Relaxed structures: R-3c LaAlO3(10-14) on I-42d CuGaS2(110)

2 cells of LaAlO3(10-14) on 2 of CuGaS2(110), with [20-2-1] along [1-10]; the film is strained by −0.7% and −2.2% in the plane and +0.7% along its normal. The learned potential PET-MAD placed the film on the substrate, for up to three pairs of terminations. DFT then relaxed up to 6 Å on each side of the interface, with the rest of the substrate held and the rest of the film rigid, and the same atoms of each slab alone.

The interface (28 Al, 24 Cu, 24 Ga, 28 La, 84 O and 48 S atoms), relaxed in r2SCAN+rVV10:
236
Lattice="4.3727 6.0972 0 -8.5019 6.0972 0 0 0 56" pbc="T T F"
S -3.189 2.337 7.564
S -5.254 8.434 7.564
S -7.486 5.406 7.888
S -1.048 5.406 7.888
Cu -1.369 3.237 8.417
Ga -5.573 6.471 8.409
Ga 0.864 6.471 8.409
Cu -3.434 9.334 8.417
Cu -6.149 8.968 9.585
Cu 0.289 8.968 9.585
S 0.088 2.283 9.796
S -4.242 5.25 9.764
S 2.195 5.25 9.764
Ga -2.126 6.092 9.761
Ga 4.312 6.092 9.761
S -1.976 8.38 9.796
S -3.174 2.287 11.63
Ga -1.013 3.061 11.64
S -7.455 5.346 11.647
S -1.018 5.346 11.647
Cu -5.294 6.093 11.625
Cu 1.143 6.093 11.625
S -5.239 8.384 11.63
Ga -3.078 9.158 11.64
Cu 0 0 13.516
S 0.029 2.285 13.518
Ga -4.251 3.049 13.516
Ga 2.186 3.049 13.516
S -4.22 5.337 13.514
S 2.218 5.337 13.514
Cu -2.065 6.097 13.516
S -2.035 8.382 13.518
S -3.187 2.288 15.394
Cu -1.032 3.049 15.392
S -1.003 5.334 15.39
Ga -5.283 6.097 15.392
Ga 1.154 6.097 15.392
S -5.252 8.385 15.394
Cu -3.097 9.146 15.392
S -3.067 11.431 15.39
Ga 0 0 17.268
S 0.031 2.288 17.266
Cu -4.251 3.049 17.268
Cu 2.186 3.049 17.268
S -4.221 5.334 17.269
S 2.216 5.334 17.269
Ga -2.065 6.097 17.268
S -2.033 8.385 17.266
Ga -1.032 3.049 19.143
S -7.438 5.337 19.145
S -1.001 5.337 19.145
Cu -5.283 6.097 19.143
Cu 1.154 6.097 19.143
S -5.254 8.382 19.142
S 1.183 8.382 19.142
Ga -3.097 9.146 19.143
Cu 0 0 21.019
S 0.029 2.285 21.021
Ga -4.251 3.049 21.019
Ga 2.186 3.049 21.019
S -4.22 5.337 21.017
S 2.218 5.337 21.017
Cu -2.065 6.097 21.019
S -2.035 8.382 21.021
S -3.187 2.288 22.897
Cu -1.032 3.049 22.895
S -1.003 5.334 22.893
Ga -5.283 6.097 22.895
Ga 1.154 6.097 22.895
S -5.252 8.385 22.897
Cu -3.097 9.146 22.895
S -3.067 11.431 22.893
S 0.044 2.288 24.758
Cu -4.254 3.058 24.761
Cu 2.187 3.06 24.764
S -4.228 5.332 24.771
S 2.209 5.334 24.774
Ga -2.069 6.093 24.777
Ga 4.367 6.092 24.776
S -2.025 8.385 24.762
Ga -1.024 3.055 26.623
S -5.228 8.341 26.605
S 1.21 8.341 26.599
Ga -3.089 9.153 26.631
S -1.026 5.342 26.674
Cu -5.303 6.056 26.66
Cu 1.139 6.054 26.673
S -3.093 11.44 26.671
Ga -4.174 3.124 28.411
Ga -6.258 9.176 28.428
S 0.043 2.298 28.503
S -1.998 8.399 28.504
S 2.149 5.327 28.561
S -4.294 5.362 28.557
Cu -2.159 6.107 28.567
Cu 4.27 6.105 28.566
O -3.388 2.459 29.994
O -5.478 8.509 30.022
O -1.077 5.336 30.197
O -7.488 5.373 30.162
La -5.518 6.236 31.129
La 0.914 6.253 31.07
La -3.323 9.308 31.111
La -1.255 3.198 31.16
O 0.811 1.716 31.353
Al 2.053 3.124 31.418
O -3.415 4.734 31.416
O 3.124 4.66 31.417
Al -2.179 6.151 31.395
Al 4.278 6.152 31.383
O -1.157 7.748 31.352
Al 0.007 9.225 31.405
O 0.814 4.083 32.349
O 3.015 6.985 32.439
O -3.418 7.112 32.362
O -1.257 10.058 32.421
O -3.378 2.442 32.692
O -1.319 5.513 32.836
O -7.639 5.556 32.766
O -5.56 8.496 32.766
O -1.128 3.103 33.934
Al -0.113 4.688 33.945
Al -4.359 7.724 33.931
Al 2.07 7.723 33.931
O -3.316 9.283 33.943
Al -2.185 10.785 33.947
La 0.908 1.619 33.998
La -3.334 4.677 33.996
La 3.114 4.7 33.964
O -5.365 6.141 33.972
O 0.945 6.227 33.981
La -1.142 7.739 33.962
O 1.063 3.903 35.186
O -3.177 6.961 35.187
O -3.32 2.44 35.298
O -7.567 5.476 35.326
O 3.117 6.914 35.278
O -1.146 9.95 35.278
O -1.126 5.325 35.418
O -5.38 8.386 35.393
O 0.844 1.68 36.639
Al 2.016 3.15 36.646
La -1.205 3.152 36.647
O -3.407 4.729 36.639
La -5.456 6.201 36.647
Al -2.235 6.199 36.646
La 0.988 6.197 36.647
Al 4.202 6.199 36.646
La -3.263 9.245 36.647
Al -0.049 9.247 36.646
O 3.188 4.619 36.651
O -1.063 7.668 36.651
O -3.27 2.418 37.933
O 0.946 3.997 37.93
O -7.521 5.467 37.933
O -3.305 7.046 37.93
O -1.267 5.405 38.05
O 3.141 6.871 38.047
O -5.518 8.453 38.05
O -1.11 9.919 38.047
La 0.923 1.618 39.336
O -1.128 3.089 39.34
La -3.328 4.667 39.336
Al -0.114 4.669 39.334
La 3.102 4.671 39.335
O -5.379 6.138 39.34
O 0.9 6.247 39.327
Al -4.365 7.717 39.334
La -1.149 7.719 39.335
Al 2.073 7.717 39.334
O -3.35 9.296 39.327
Al -2.179 10.766 39.334
O -3.37 2.467 40.619
O 1.038 3.937 40.622
O -7.621 5.516 40.619
O -3.213 6.986 40.622
O -1.175 5.34 40.736
O 3.041 6.923 40.739
O -5.426 8.389 40.736
O -1.21 9.972 40.739
O 0.835 1.669 42.016
La -1.214 3.141 42.024
Al 2.007 3.138 42.023
O 3.179 4.608 42.028
O -3.416 4.717 42.016
La -5.465 6.189 42.024
Al -2.244 6.187 42.023
La 0.98 6.185 42.024
Al 4.193 6.187 42.023
O -1.072 7.656 42.028
La -3.271 9.234 42.024
Al -0.058 9.236 42.023
O -3.264 2.371 43.268
O -7.515 5.42 43.268
O -1.209 5.376 43.348
O -5.46 8.425 43.348
O 0.975 3.944 43.365
O 3.161 6.86 43.444
O -3.276 6.992 43.365
O -1.09 9.908 43.444
La 0.906 1.631 44.67
O -1.155 3.095 44.702
La -3.345 4.68 44.67
Al -0.122 4.661 44.716
La 3.077 4.665 44.696
O -5.406 6.144 44.702
O 0.937 6.214 44.715
Al -4.373 7.71 44.716
La -1.174 7.714 44.696
Al 2.074 7.707 44.718
O -3.314 9.262 44.715
Al -2.177 10.756 44.718
O -3.451 2.48 45.868
O -1.274 5.437 45.917
O -7.702 5.529 45.868
O -5.525 8.486 45.917
O 0.928 3.94 46.158
O -3.323 6.989 46.158
O 3.053 6.976 46.213
O -1.198 10.025 46.213
Al 2.119 3.049 47.349
Al -2.132 6.098 47.349
Al 4.302 6.115 47.335
Al 0.051 9.164 47.335
La -1.259 3.177 47.447
La -5.51 6.226 47.447
O 0.768 1.723 47.549
O 2.986 4.736 47.529
O -3.483 4.772 47.549
La 0.921 6.222 47.47
O -1.265 7.785 47.529
La -3.33 9.271 47.47
O -0.93 5.237 48.448
O -5.181 8.285 48.448
O 1.254 8.299 48.416
O -2.997 11.347 48.416

The strained slab of R-3c LaAlO3(10-14) alone (28 Al, 28 La and 84 O atoms), relaxed in r2SCAN+rVV10:
140
Lattice="4.3727 6.0972 0 -8.5019 6.0972 0 0 0 32" pbc="T T F"
O -0.933 5.258 6.913
O -5.184 8.307 6.913
O 1.265 8.308 6.877
O -2.986 11.356 6.877
O 0.78 1.72 7.788
O 3.011 4.749 7.815
O -3.471 4.769 7.788
La 0.947 6.228 7.831
O -1.24 7.798 7.815
La -3.304 9.277 7.831
La -1.243 3.173 7.853
La -5.494 6.222 7.853
Al 2.125 3.061 7.995
Al -2.126 6.109 7.995
Al 4.332 6.113 7.978
Al 0.081 9.162 7.978
O 0.902 3.971 9.101
O -3.349 7.02 9.101
O 3.101 6.961 9.156
O -1.15 10.01 9.156
O -3.397 2.47 9.409
O -7.648 5.519 9.409
O -1.303 5.474 9.463
O -5.554 8.522 9.463
O -1.138 3.102 10.626
Al -0.102 4.665 10.61
La 3.101 4.693 10.622
O -5.389 6.151 10.626
O 0.948 6.219 10.597
Al -4.353 7.714 10.61
La -1.15 7.741 10.622
Al 2.076 7.721 10.611
O -3.303 9.268 10.596
Al -2.175 10.77 10.611
La 0.904 1.626 10.651
La -3.347 4.675 10.651
O 1.061 3.908 11.873
O -3.189 6.957 11.873
O -3.321 2.419 11.983
O -7.572 5.468 11.983
O 3.106 6.903 11.956
O -1.145 9.951 11.956
O -1.123 5.334 12.069
O -5.374 8.383 12.069
O 0.843 1.675 13.305
La -1.206 3.147 13.313
Al 2.015 3.145 13.312
O 3.187 4.614 13.318
O -3.408 4.724 13.305
La -5.457 6.196 13.313
Al -2.236 6.194 13.312
La 0.988 6.192 13.313
Al 4.201 6.194 13.312
O -1.064 7.663 13.318
La -3.264 9.24 13.313
Al -0.05 9.242 13.312
O -3.27 2.413 14.6
O 0.945 3.992 14.597
O -7.521 5.462 14.6
O -3.306 7.041 14.597
O -1.267 5.4 14.717
O 3.14 6.866 14.714
O -5.518 8.448 14.717
O -1.111 9.914 14.714
La 0.922 1.613 16.002
O -1.129 3.084 16.006
La -3.328 4.662 16.002
Al -0.115 4.664 16.001
La 3.101 4.666 16.002
O -5.38 6.133 16.006
O 0.9 6.242 15.994
Al -4.366 7.712 16.001
La -1.15 7.714 16.002
Al 2.072 7.712 16.001
O -3.351 9.291 15.994
Al -2.179 10.761 16.001
O -3.371 2.462 17.285
O 1.037 3.932 17.288
O -7.622 5.511 17.285
O -3.214 6.981 17.288
O -1.176 5.335 17.402
O 3.04 6.918 17.405
O -5.427 8.384 17.402
O -1.211 9.967 17.405
O 0.835 1.664 18.683
La -1.215 3.136 18.69
Al 2.007 3.133 18.689
O 3.178 4.603 18.695
O -3.416 4.712 18.683
La -5.465 6.184 18.69
Al -2.244 6.182 18.689
La 0.979 6.18 18.691
Al 4.192 6.182 18.69
O -1.072 7.651 18.695
La -3.272 9.229 18.691
Al -0.059 9.231 18.69
O -3.264 2.366 19.935
O -7.515 5.415 19.935
O 0.974 3.939 20.032
O -1.21 5.371 20.015
O -3.277 6.987 20.032
O -5.461 8.419 20.015
O 3.16 6.855 20.111
O -1.091 9.903 20.111
La 0.905 1.626 21.337
La -3.346 4.675 21.337
O -1.156 3.091 21.369
Al -0.122 4.656 21.383
La 3.076 4.66 21.363
O -5.407 6.139 21.369
O 0.936 6.209 21.381
Al -4.373 7.705 21.383
La -1.175 7.709 21.363
Al 2.073 7.702 21.384
O -3.315 9.257 21.381
Al -2.178 10.751 21.384
O -3.452 2.475 22.535
O -7.703 5.524 22.535
O -1.275 5.432 22.584
O -5.526 8.481 22.584
O 0.928 3.935 22.824
O -3.323 6.984 22.824
O 3.052 6.971 22.879
O -1.199 10.02 22.879
Al 2.118 3.044 24.016
Al -2.133 6.093 24.016
Al 4.301 6.111 24.002
Al 0.05 9.159 24.002
La -1.259 3.172 24.114
La -5.51 6.221 24.114
La 0.92 6.217 24.137
La -3.331 9.266 24.137
O 0.767 1.718 24.215
O 2.985 4.731 24.195
O -3.484 4.767 24.215
O -1.266 7.78 24.195
O -0.931 5.232 25.115
O -5.182 8.28 25.115
O 1.253 8.294 25.083
O -2.998 11.342 25.083

The interface (28 Al, 24 Cu, 24 Ga, 28 La, 84 O and 48 S atoms), relaxed in r2SCAN+rVV10:
236
Lattice="4.3727 6.0972 0 -8.5019 6.0972 0 0 0 56" pbc="T T F"
S -3.189 2.337 7.487
S -5.254 8.434 7.487
S -7.486 5.406 7.812
S -1.048 5.406 7.812
Cu -1.369 3.237 8.341
Ga -5.573 6.471 8.332
Ga 0.864 6.471 8.332
Cu -3.434 9.334 8.341
Cu -6.149 8.968 9.509
Cu 0.289 8.968 9.509
S 0.088 2.283 9.719
S -4.242 5.25 9.687
S 2.195 5.25 9.687
Ga -2.126 6.092 9.684
Ga 4.312 6.092 9.684
S -1.976 8.38 9.719
Cu -5.294 6.093 11.548
Cu 1.143 6.093 11.548
S -3.174 2.287 11.553
Ga -1.013 3.061 11.563
S -7.455 5.346 11.57
S -1.018 5.346 11.57
S -5.239 8.384 11.553
Ga -3.078 9.158 11.563
Cu 0 0 13.439
S 0.029 2.285 13.441
Ga -4.251 3.049 13.439
Ga 2.186 3.049 13.439
S -4.22 5.337 13.437
S 2.218 5.337 13.437
Cu -2.065 6.097 13.439
S -2.035 8.382 13.441
S -3.187 2.288 15.317
Cu -1.032 3.049 15.315
S -1.003 5.334 15.313
Ga -5.283 6.097 15.315
Ga 1.154 6.097 15.315
S -5.252 8.385 15.317
Cu -3.097 9.146 15.315
S -3.067 11.431 15.313
Ga 0 0 17.191
S 0.031 2.288 17.189
Cu -4.251 3.049 17.191
Cu 2.186 3.049 17.191
S -4.221 5.334 17.193
S 2.216 5.334 17.193
Ga -2.065 6.097 17.191
S -2.033 8.385 17.189
Ga -1.032 3.049 19.067
S -7.438 5.337 19.068
S -1.001 5.337 19.068
Cu -5.283 6.097 19.067
Cu 1.154 6.097 19.067
S -5.254 8.382 19.065
S 1.183 8.382 19.065
Ga -3.097 9.146 19.067
Cu 0 0 20.942
S 0.029 2.285 20.944
Ga -4.251 3.049 20.942
Ga 2.186 3.049 20.942
S -4.22 5.337 20.941
S 2.218 5.337 20.941
Cu -2.065 6.097 20.942
S -2.035 8.382 20.944
S -3.187 2.288 22.82
Cu -1.032 3.049 22.818
S -1.003 5.334 22.817
Ga -5.283 6.097 22.818
Ga 1.154 6.097 22.818
S -5.252 8.385 22.82
Cu -3.097 9.146 22.818
S -3.067 11.431 22.817
Cu 2.081 3.131 24.61
S -4.166 5.256 24.64
S -1.948 8.351 24.621
Ga -0.015 0.029 24.671
S -0.036 2.311 24.713
S 2.19 5.398 24.73
Ga -2.035 6.068 24.716
Cu 0.231 9.05 24.866
Cu -5.257 6.103 26.416
S -5.275 8.363 26.378
Ga -3.152 9.098 26.38
S -3.009 11.388 26.491
S -0.945 5.354 26.602
Ga -1.029 3.077 26.656
Cu 1.211 6.139 26.704
S -3.22 2.353 26.917
Cu 4.059 6.158 27.965
S -2.171 8.344 28.283
S 0.192 2.217 28.392
Ga -4.722 3.592 28.404
S -4.172 5.722 28.366
Ga -6.103 9.019 28.373
S 2.194 5.132 28.496
Cu -1.928 6.022 28.597
O -5.26 8.411 29.996
O -0.874 5.254 30.147
O -5.295 3.824 30.304
O -1.285 0.953 30.523
La -5.193 6.102 31.136
La -0.957 3.063 31.181
La 1.19 6.064 31.168
La -3.03 9.125 31.152
O -3.079 4.52 31.434
Al -1.883 5.995 31.432
O -7.339 7.589 31.383
O -0.843 7.587 31.401
Al -6.156 9.072 31.445
O -5.082 10.63 31.422
Al -0.065 0.08 31.504
Al -4.25 3.077 31.561
O -7.157 5.201 32.325
O -3.181 6.96 32.328
O 1.089 3.891 32.413
O -2.955 2.166 32.497
O -5.268 8.389 32.82
O -1.052 5.387 32.904
O -0.74 9.754 32.968
O -0.785 0.574 33.052
Al -2.021 1.478 34.042
O -0.901 2.993 34.036
Al -6.283 4.537 34.016
Al 0.135 4.548 34.027
O -5.155 6.04 34.01
Al -4.11 7.591 33.999
O -3.054 9.139 34
La -3.059 4.534 34.071
O 1.211 6.077 34.056
La -7.308 7.602 34.063
La -0.863 7.578 34.075
La -5.136 10.623 34.07
O -7.423 5.407 35.232
O -2.929 6.799 35.237
O -3.167 2.357 35.266
O 1.319 3.743 35.259
O -0.86 5.193 35.507
O -5.108 8.244 35.482
O -0.995 9.912 35.531
O 3.256 6.87 35.559
O 1.102 1.542 36.741
Al -4.165 3.009 36.735
La -0.949 3.013 36.736
O -3.149 4.59 36.741
Al -8.416 6.058 36.735
La -5.2 6.062 36.736
Al -1.978 6.057 36.735
La 1.243 6.056 36.736
O -0.808 7.525 36.728
Al -6.229 9.106 36.735
La -3.008 9.105 36.736
O -5.059 10.573 36.728
O -3.019 2.268 38.02
O 1.21 3.865 38.023
O -7.27 5.316 38.02
O -3.041 6.914 38.023
O -1.001 5.268 38.137
O 3.396 6.721 38.14
O -5.252 8.316 38.137
O -0.855 9.769 38.14
Al -2.043 1.478 39.424
O -0.873 2.946 39.417
Al -6.294 4.527 39.424
La -3.073 4.526 39.425
Al 0.143 4.528 39.424
O -5.124 5.995 39.417
O 1.159 6.109 39.429
La -7.324 7.575 39.425
Al -4.108 7.576 39.424
La -0.893 7.58 39.425
O -3.092 9.157 39.429
La -5.144 10.629 39.425
O -3.106 2.335 40.711
O 1.289 3.786 40.708
O -7.357 5.384 40.711
O -2.962 6.835 40.708
O -0.92 5.191 40.828
O 3.306 6.786 40.825
O -5.171 8.239 40.828
O -0.945 9.835 40.825
O 1.094 1.53 42.118
Al -4.173 2.998 42.112
La -0.958 3.002 42.114
O -3.157 4.579 42.118
Al -8.424 6.046 42.112
Al -1.986 6.046 42.112
La 1.235 6.045 42.113
La -5.209 6.05 42.114
O -0.817 7.513 42.105
Al -6.237 9.094 42.112
La -3.016 9.093 42.113
O -5.068 10.562 42.105
O -2.989 2.202 43.328
O 1.138 3.87 43.329
O -7.24 5.251 43.328
O -3.113 6.918 43.329
O -1.036 5.306 43.569
O 3.443 6.705 43.57
O -5.287 8.355 43.569
O -0.808 9.754 43.57
O -0.916 2.964 44.8
La -3.085 4.52 44.777
Al 0.135 4.52 44.806
O -5.167 6.013 44.8
O 1.191 6.07 44.808
La -7.336 7.568 44.777
Al -4.116 7.568 44.806
La -0.894 7.566 44.779
Al 2.326 7.564 44.807
O -3.06 9.118 44.808
La -5.145 10.614 44.779
Al -1.925 10.613 44.807
O -3.212 2.335 45.907
O 1.329 3.689 45.908
O -7.463 5.384 45.907
O -2.922 6.738 45.908
O -0.859 5.2 46.382
O 3.291 6.843 46.38
O -5.11 8.248 46.382
O -0.96 9.892 46.38
Al 2.099 3.105 47.415
Al -2.152 6.154 47.415
Al 0.359 8.972 47.415
Al -3.892 12.021 47.415
O -0.883 7.549 47.549
O -5.134 10.598 47.549
La -0.957 2.984 47.568
O -3.101 4.523 47.556
La -5.208 6.032 47.568
La 1.222 6.037 47.565
O -7.352 7.571 47.556
La -3.029 9.086 47.565
O 0.928 3.954 48.528
O -3.323 7.002 48.528
O 1.535 8.132 48.529
O -2.716 11.18 48.529

The strained slab of R-3c LaAlO3(10-14) alone (28 Al, 28 La and 84 O atoms), relaxed in r2SCAN+rVV10:
140
Lattice="4.3727 6.0972 0 -8.5019 6.0972 0 0 0 32" pbc="T T F"
O -1.226 0.915 6.885
O -5.477 3.963 6.885
O -0.64 5.108 6.884
O -4.891 8.157 6.885
La -0.927 3.017 7.835
La -5.178 6.065 7.834
La 1.256 6.067 7.832
La -2.994 9.116 7.833
O -3.066 4.549 7.872
O -7.317 7.598 7.872
O -0.857 7.581 7.867
O -5.108 10.629 7.867
Al -0.061 0.082 7.998
Al -4.312 3.13 7.998
Al -1.8 5.947 7.998
Al -6.051 8.996 7.998
O -2.992 2.203 9.018
O 1.151 3.853 9.018
O -7.243 5.252 9.018
O -3.1 6.902 9.018
O -0.857 0.623 9.507
O -5.108 3.671 9.507
O -1.03 5.37 9.506
O -5.282 8.418 9.506
Al -2.026 1.487 10.609
O -0.897 2.986 10.595
Al -6.277 4.536 10.609
La -3.057 4.541 10.63
Al 0.16 4.535 10.609
O -5.148 6.035 10.596
O 1.218 6.086 10.605
La -7.308 7.59 10.63
Al -4.091 7.584 10.609
La -0.868 7.587 10.632
O -3.033 9.135 10.604
La -5.119 10.635 10.631
O -3.151 2.352 11.835
O 1.336 3.742 11.836
O -7.402 5.401 11.835
O -2.915 6.791 11.836
O -0.837 5.181 12.092
O 3.282 6.854 12.094
O -5.088 8.23 12.092
O -0.97 9.902 12.094
Al -4.155 3.007 13.311
La -0.939 3.011 13.312
O -3.139 4.588 13.316
Al -8.406 6.056 13.311
La -5.19 6.06 13.312
Al -1.968 6.055 13.311
La 1.253 6.054 13.312
O -0.798 7.523 13.304
O -7.39 7.637 13.316
Al -6.219 9.104 13.311
La -2.997 9.103 13.312
O -5.049 10.571 13.304
O -3.009 2.266 14.596
O 1.22 3.863 14.598
O -7.26 5.314 14.596
O -3.031 6.912 14.598
O -0.991 5.266 14.713
O 3.406 6.718 14.716
O -5.242 8.314 14.713
O -0.845 9.767 14.716
Al -2.033 1.476 16
O -0.863 2.944 15.993
Al -6.284 4.525 16
La -3.063 4.524 16.001
Al 0.153 4.526 16
O -5.114 5.993 15.993
O 1.169 6.107 16.005
La -7.313 7.572 16.001
Al -4.098 7.574 16
La -0.883 7.578 16.001
O -3.082 9.155 16.005
La -5.133 10.627 16.001
O -3.096 2.333 17.287
O 1.299 3.784 17.284
O -7.347 5.382 17.287
O -2.952 6.833 17.284
O -0.909 5.188 17.404
O 3.316 6.784 17.401
O -5.16 8.237 17.404
O -0.935 9.833 17.401
Al -4.163 2.995 18.688
La -0.948 2.999 18.69
O -3.147 4.577 18.694
Al -8.414 6.044 18.688
La -5.198 6.048 18.69
Al -1.976 6.044 18.688
La 1.245 6.042 18.689
O -0.806 7.511 18.681
O -7.398 7.625 18.694
Al -6.227 9.092 18.688
La -3.006 9.091 18.689
O -5.058 10.56 18.681
O -2.979 2.2 19.904
O 1.148 3.868 19.905
O -7.23 5.249 19.904
O -3.103 6.916 19.905
O -1.026 5.304 20.145
O 3.454 6.703 20.146
O -5.277 8.353 20.145
O -0.797 9.752 20.146
Al -2.037 1.465 21.383
O -0.906 2.962 21.376
Al -6.287 4.513 21.383
La -3.075 4.518 21.353
Al 0.145 4.518 21.382
O -5.157 6.011 21.376
O 1.201 6.068 21.384
La -7.326 7.566 21.353
Al -4.106 7.566 21.382
La -0.884 7.564 21.355
O -3.05 9.116 21.384
La -5.135 10.612 21.355
O -3.202 2.333 22.483
O 1.339 3.687 22.484
O -7.453 5.382 22.483
O -2.912 6.735 22.484
O -0.849 5.197 22.958
O 3.301 6.841 22.955
O -5.099 8.246 22.958
O -0.95 9.89 22.955
Al -4.003 2.873 23.991
Al 2.109 3.103 23.991
Al -8.254 5.921 23.991
Al -2.142 6.152 23.991
La -0.947 2.982 24.143
O -3.091 4.521 24.132
La -5.198 6.03 24.143
La 1.232 6.035 24.141
O -0.873 7.547 24.125
O -7.342 7.569 24.132
La -3.019 9.084 24.141
O -5.124 10.596 24.125
O -2.828 2.032 25.105
O 0.938 3.952 25.104
O -7.079 5.081 25.105
O -3.313 7 25.104

The interface (28 Al, 24 Cu, 24 Ga, 28 La, 84 O and 48 S atoms), relaxed in r2SCAN+rVV10:
236
Lattice="4.3727 6.0972 0 -8.5019 6.0972 0 0 0 56" pbc="T T F"
S -3.189 2.337 7.479
S -5.254 8.434 7.479
S -7.486 5.406 7.804
S -1.048 5.406 7.804
Cu -1.369 3.237 8.333
Ga -5.573 6.471 8.324
Ga 0.864 6.471 8.324
Cu -3.434 9.334 8.333
Cu -6.149 8.968 9.501
Cu 0.289 8.968 9.501
S 0.088 2.283 9.712
S -4.242 5.25 9.679
S 2.195 5.25 9.679
Ga -2.126 6.092 9.676
Ga 4.312 6.092 9.676
S -1.976 8.38 9.712
S -3.174 2.287 11.545
Cu -5.294 6.093 11.541
Cu 1.143 6.093 11.541
S -5.239 8.384 11.545
Ga -1.013 3.061 11.555
S -7.455 5.346 11.563
S -1.018 5.346 11.563
Ga -3.078 9.158 11.555
Cu 0 0 13.431
S 0.029 2.285 13.433
Ga -4.251 3.049 13.431
Ga 2.186 3.049 13.431
S -4.22 5.337 13.43
S 2.218 5.337 13.43
Cu -2.065 6.097 13.431
S -2.035 8.382 13.433
S -3.187 2.288 15.309
Cu -1.032 3.049 15.307
S -1.003 5.334 15.306
Ga -5.283 6.097 15.307
Ga 1.154 6.097 15.307
S -5.252 8.385 15.309
Cu -3.097 9.146 15.307
S -3.067 11.431 15.306
Ga 0 0 17.183
S 0.031 2.288 17.181
Cu -4.251 3.049 17.183
Cu 2.186 3.049 17.183
S -4.221 5.334 17.185
S 2.216 5.334 17.185
Ga -2.065 6.097 17.183
S -2.033 8.385 17.181
Ga -1.032 3.049 19.059
S -7.438 5.337 19.061
S -1.001 5.337 19.061
Cu -5.283 6.097 19.059
Cu 1.154 6.097 19.059
S -5.254 8.382 19.057
S 1.183 8.382 19.057
Ga -3.097 9.146 19.059
Cu 0 0 20.935
S 0.029 2.285 20.936
Ga -4.251 3.049 20.935
Ga 2.186 3.049 20.935
S -4.22 5.337 20.933
S 2.218 5.337 20.933
Cu -2.065 6.097 20.935
S -2.035 8.382 20.936
S -3.187 2.288 22.812
Cu -1.032 3.049 22.81
S -1.003 5.334 22.809
Ga -5.283 6.097 22.81
Ga 1.154 6.097 22.81
S -5.252 8.385 22.812
Cu -3.097 9.146 22.81
S -3.067 11.431 22.809
S 0.117 2.25 24.611
Cu -4.358 3.128 24.602
S 2.271 5.252 24.632
S -4.248 5.394 24.722
Ga -2.08 6.122 24.664
S -2.103 8.404 24.707
Ga -4.099 12.16 24.71
Cu -6.206 9.046 24.86
Ga -1.089 2.993 26.369
Cu 1.182 6.093 26.413
S 1.162 8.353 26.365
S -0.944 5.283 26.482
S -7.385 5.346 26.597
Cu -5.228 6.128 26.697
Ga -3.092 9.167 26.653
S -5.284 8.44 26.909
Cu -2.378 6.147 27.957
S -0.11 2.235 28.269
Ga -4.032 2.907 28.363
Ga 1.714 3.577 28.392
S 2.261 5.711 28.367
S -1.87 8.302 28.388
S -4.241 5.118 28.485
Cu -8.369 6.005 28.598
O -3.184 2.296 29.98
O -7.296 5.232 30.13
O 1.145 3.795 30.289
O -3.361 7.03 30.512
La 1.234 6.057 31.14
La -0.968 2.978 31.152
La -5.249 6.018 31.169
La -3.023 9.123 31.18
Al -4.09 2.933 31.43
O -3.058 4.521 31.414
O -0.872 7.522 31.356
O -7.317 7.572 31.398
O -5.105 10.544 31.408
Al -3.946 12.05 31.416
Al -2.134 6.144 31.483
Al -6.313 9.138 31.544
O -0.755 5.139 32.334
O 3.245 6.867 32.35
O -0.983 9.901 32.437
O -5.058 8.201 32.519
O -3.161 2.277 32.781
O 1.352 3.684 32.931
O -7.451 5.372 32.87
O -2.825 6.683 33.021
O -0.907 2.95 33.98
Al -6.307 4.524 34.023
Al 0.168 4.496 34.011
O -5.145 5.987 34.042
O 1.205 6.064 34.02
Al -4.072 7.535 34.037
Al 2.321 7.566 33.994
O -3.039 9.112 34.042
La -3.076 4.495 34.055
La -7.306 7.547 34.064
La -0.869 7.562 34.065
La -5.119 10.59 34.067
O -0.998 5.263 35.281
O 3.419 6.731 35.294
O -5.242 8.311 35.317
O -0.835 9.772 35.317
O -3.019 2.243 35.414
O -7.272 5.288 35.441
O 1.177 3.828 35.464
O -3.072 6.889 35.495
Al -4.154 2.983 36.73
La -0.939 2.987 36.731
O -3.139 4.564 36.735
Al -8.405 6.031 36.73
La -5.19 6.035 36.731
Al -1.968 6.031 36.73
La 1.254 6.03 36.731
O -0.798 7.498 36.723
O -7.389 7.612 36.735
Al -6.219 9.079 36.73
La -2.997 9.078 36.731
O -5.049 10.547 36.723
O -3.008 2.241 38.014
O 1.221 3.839 38.017
O -7.259 5.29 38.014
O -3.03 6.888 38.017
O -0.991 5.241 38.132
O 3.407 6.694 38.134
O -5.242 8.29 38.132
O -0.844 9.743 38.134
O -0.863 2.92 39.412
La -3.062 4.5 39.419
Al 0.153 4.501 39.419
O -5.114 5.968 39.412
O 1.169 6.082 39.424
La -7.313 7.548 39.419
Al -4.098 7.55 39.419
Al 2.34 7.549 39.419
La -0.882 7.554 39.42
O -3.082 9.131 39.424
La -5.133 10.602 39.42
Al -1.911 10.598 39.419
O -3.095 2.309 40.706
O 1.299 3.76 40.703
O -7.346 5.357 40.706
O -2.952 6.809 40.703
O -0.909 5.164 40.823
O 3.317 6.76 40.82
O -5.16 8.213 40.823
O -0.934 9.809 40.82
La -0.947 2.975 42.108
O -3.147 4.552 42.113
La -5.198 6.024 42.108
Al -1.976 6.019 42.107
La 1.246 6.018 42.108
O -0.806 7.487 42.1
O -7.398 7.601 42.113
Al -6.227 9.068 42.107
La -3.006 9.067 42.108
Al 0.21 9.068 42.107
O -5.057 10.535 42.1
Al -4.041 12.117 42.107
O -0.894 5.179 43.382
O 3.316 6.767 43.383
O -5.145 8.228 43.382
O -0.935 9.816 43.383
O -3.108 2.279 43.504
O 1.287 3.753 43.506
O -7.359 5.328 43.504
O -2.963 6.802 43.506
O -0.89 2.938 44.794
La -3.067 4.498 44.775
Al 0.146 4.502 44.801
O -5.141 5.987 44.794
O 1.197 6.058 44.805
La -7.318 7.547 44.775
La -0.882 7.546 44.775
Al 2.346 7.541 44.8
Al -4.105 7.551 44.801
O -3.054 9.106 44.805
La -5.133 10.595 44.775
Al -1.905 10.589 44.8
O -1.034 5.302 45.932
O 3.486 6.684 45.931
O -5.285 8.351 45.932
O -0.765 9.733 45.931
O -3.007 2.194 46.352
O 1.169 3.809 46.35
O -7.258 5.243 46.352
O -3.082 6.858 46.35
Al -1.802 5.906 47.424
Al 4.302 6.146 47.424
Al -6.053 8.954 47.424
Al 0.051 9.195 47.424
La -0.93 2.984 47.557
O -3.083 4.521 47.567
La -5.181 6.032 47.557
La 1.253 6.035 47.555
O -0.851 7.537 47.561
O -7.334 7.57 47.567
La -2.998 9.084 47.555
O -5.102 10.585 47.561
O -0.625 5.055 48.535
O 3.115 6.987 48.533
O -4.875 8.103 48.535
O -1.136 10.035 48.533
